Relaxed surfaces of ScMg2BO5 (Pbam)

Miller indices refer to the conventional cell with roughly a = 9.4 Å, b = 12.4 Å, c = 3.1 Å. A slab's termination, or an adsorbate's site, needn't be the most stable one. Unless it was free, the lattice is the bulk crystal's, which may come from another functional.

A (201) slab (24 B, 48 Mg, 120 O and 24 Sc atoms), relaxed in r2SCAN with the first 74 atoms held:
216
Lattice="11.1831 0 0 0 12.5485 0 0 0 30.3637" pbc="T T F"
Sc 10.782 0 12.605
Sc 5.19 6.274 12.605
O 9.074 0.969 13.327
O 0.598 1.814 13.269
O 6.19 4.46 13.269
O 3.482 5.305 13.327
O 0.765 6.84 13.38
O 9.138 8.052 13.37
O 0.736 9.239 13.361
O 6.328 9.584 13.361
O 3.546 10.771 13.37
O 6.357 11.983 13.38
Mg 7.017 1.566 13.818
Mg 1.426 4.708 13.818
B 1.328 8.07 13.753
B 6.919 10.753 13.753
Sc 4.334 0 13.893
Mg 9.921 2.795 13.89
Mg 4.33 3.479 13.89
Sc 9.926 6.274 13.893
Mg 4.338 9.069 13.896
Mg 9.93 9.754 13.896
B 1.749 1.795 14.033
B 7.34 4.479 14.033
Mg 7.242 7.84 13.968
Mg 1.651 10.983 13.968
O 2.311 0.566 14.407
O 5.121 1.778 14.416
O 2.34 2.965 14.426
O 7.932 3.309 14.426
O 10.713 4.496 14.416
O 7.903 5.708 14.407
O 5.186 7.244 14.459
O 2.478 8.089 14.518
O 8.07 10.734 14.518
O 10.777 11.579 14.459
Sc 9.069 0 15.182
Sc 3.478 6.274 15.182
O 10.069 1.814 15.846
O 4.477 4.46 15.846
O 7.361 0.969 15.905
O 1.77 5.305 15.905
O 7.426 8.052 15.947
O 10.207 9.239 15.938
O 4.616 9.584 15.938
O 1.834 10.771 15.947
O 10.236 6.84 15.957
O 4.645 11.983 15.957
B 10.798 8.07 16.331
B 5.207 10.753 16.331
Mg 5.305 1.566 16.396
Mg 10.897 4.708 16.396
Sc 2.622 0 16.471
Mg 8.209 2.795 16.468
Mg 2.617 3.479 16.468
Sc 8.213 6.274 16.471
Mg 5.53 7.84 16.545
Mg 2.626 9.069 16.473
Mg 8.218 9.754 16.473
Mg 11.121 10.983 16.545
B 0.037 1.795 16.61
B 5.628 4.479 16.61
O 0.599 0.566 16.984
O 3.409 1.778 16.994
O 0.628 2.965 17.003
O 6.219 3.309 17.003
O 9.001 4.496 16.994
O 6.19 5.708 16.984
O 3.474 7.244 17.037
O 9.065 11.579 17.037
O 0.766 8.089 17.095
O 6.357 10.734 17.095
Sc 7.357 0 17.759
Sc 1.766 6.274 17.759
Sc 2.825 0.234 7.55
O 3.965 1.705 8.071
O 9.734 4.227 8.135
O 1.235 1.053 8.15
O 1.223 7.988 8.169
O 4.083 9.25 8.236
O 6.953 10.795 8.159
O 6.686 5.155 8.331
O 4.192 6.852 8.336
O 9.73 9.625 8.318
O 9.908 12.044 8.322
B 4.744 8.09 8.575
B 10.392 10.762 8.596
Mg 10.41 1.64 8.736
Mg 7.94 3.72 8.735
Sc 2.228 6.42 8.687
Sc 7.913 12.391 8.685
Mg 4.857 4.809 8.816
Mg 7.829 9.14 8.82
Mg 2.164 9.565 8.792
B 5.146 1.715 8.868
Mg 2.207 2.763 8.94
B 10.828 4.411 8.865
Mg 10.507 7.786 8.87
Mg 5.142 10.802 8.884
O 2.97 11.582 9
O 5.739 0.483 9.149
O 8.471 1.793 9.066
O 2.935 4.508 9.062
O 0.184 5.672 9.219
O 5.591 2.891 9.323
O 0.312 3.263 9.34
O 5.947 8.202 9.284
O 0.438 10.685 9.295
O 8.587 7.373 9.412
Sc 6.968 6.329 9.84
Sc 1.184 12.49 10.036
O 10.758 0.969 10.736
O 2.314 1.722 10.679
O 7.908 4.457 10.711
O 5.107 5.284 10.805
O 2.471 6.853 10.761
O 10.846 8.031 10.834
O 2.447 9.25 10.785
O 5.218 10.759 10.819
O 8.103 12.025 10.76
O 8.002 9.645 10.863
Mg 8.687 1.593 11.176
Mg 3.15 4.742 11.227
B 3.04 8.066 11.172
B 8.644 10.79 11.186
Sc 6.055 0.007 11.269
Mg 6.034 3.507 11.281
Sc 0.436 6.245 11.263
Mg 6.051 9.037 11.332
Mg 0.452 9.714 11.322
Mg 0.448 2.804 11.351
Mg 8.901 7.823 11.398
B 3.461 1.753 11.46
B 9.056 4.472 11.46
Mg 3.364 10.958 11.452
O 4.037 0.526 11.809
O 6.817 1.774 11.816
O 9.652 3.285 11.827
O 1.273 4.487 11.834
O 1.32 11.581 11.839
O 3.999 2.935 11.856
O 9.633 5.682 11.852
O 6.869 7.254 11.903
O 4.167 8.095 11.949
O 9.816 10.77 11.914
O 8.38 1.821 18.415
O 2.731 4.496 18.449
O 5.679 0.98 18.461
O 0.044 5.306 18.525
O 5.73 8.049 18.548
O 8.548 9.209 18.507
O 2.895 9.559 18.536
O 0.091 10.762 18.53
O 2.914 11.956 18.512
O 8.511 6.8 18.555
Mg 9.183 4.684 18.912
B 9.086 8.028 18.903
B 3.491 10.746 18.904
Mg 3.646 1.549 18.966
Mg 6.496 2.763 19.032
Mg 0.912 3.44 19.042
Mg 0.916 9.078 19.013
Sc 6.492 6.282 19.095
Mg 6.513 9.781 19.083
Mg 9.397 11.017 19.137
Sc 0.928 12.52 19.101
B 9.507 1.792 19.192
B 3.904 4.515 19.178
Mg 3.86 7.867 19.188
O 1.701 1.757 19.53
O 4.545 3.371 19.501
O 7.33 4.485 19.545
O 10.076 0.579 19.603
O 10.101 2.976 19.579
O 4.444 5.751 19.604
O 1.789 7.243 19.628
O 7.44 11.558 19.558
O 10.233 7.996 19.685
O 4.639 10.731 19.653
Sc 0.18 6.215 20.328
Sc 5.579 0.054 20.523
O 3.96 1.098 20.952
O 6.956 9.165 21.041
O 1.053 9.538 21.024
O 6.6 1.928 21.08
O 0.926 4.411 21.068
O 1.18 11.946 21.145
O 6.808 6.757 21.215
O 4.077 8.067 21.298
O 9.612 10.783 21.302
O 9.578 5.308 21.364
Mg 10.34 9.037 21.424
Mg 2.04 1.512 21.494
Mg 4.718 2.865 21.544
Mg 7.405 4.528 21.479
B 7.401 7.99 21.496
B 1.72 10.685 21.499
Mg 7.691 11.084 21.547
Mg 10.383 3.291 21.572
Mg 2.137 7.914 21.628
Mg 4.607 9.994 21.629
Sc 10.319 0.146 21.677
Sc 4.635 6.117 21.679
B 7.804 1.815 21.788
B 2.155 4.488 21.768
O 8.355 0.578 22.028
O 2.817 3.351 22.045
O 2.639 5.77 22.041
O 5.862 11.429 22.033
O 8.464 2.976 22.128
O 0.141 1.713 22.195
O 5.594 4.521 22.205
O 0.129 7.327 22.213
O 2.813 10.502 22.229
O 8.583 7.98 22.293
Sc 9.722 6.508 22.814
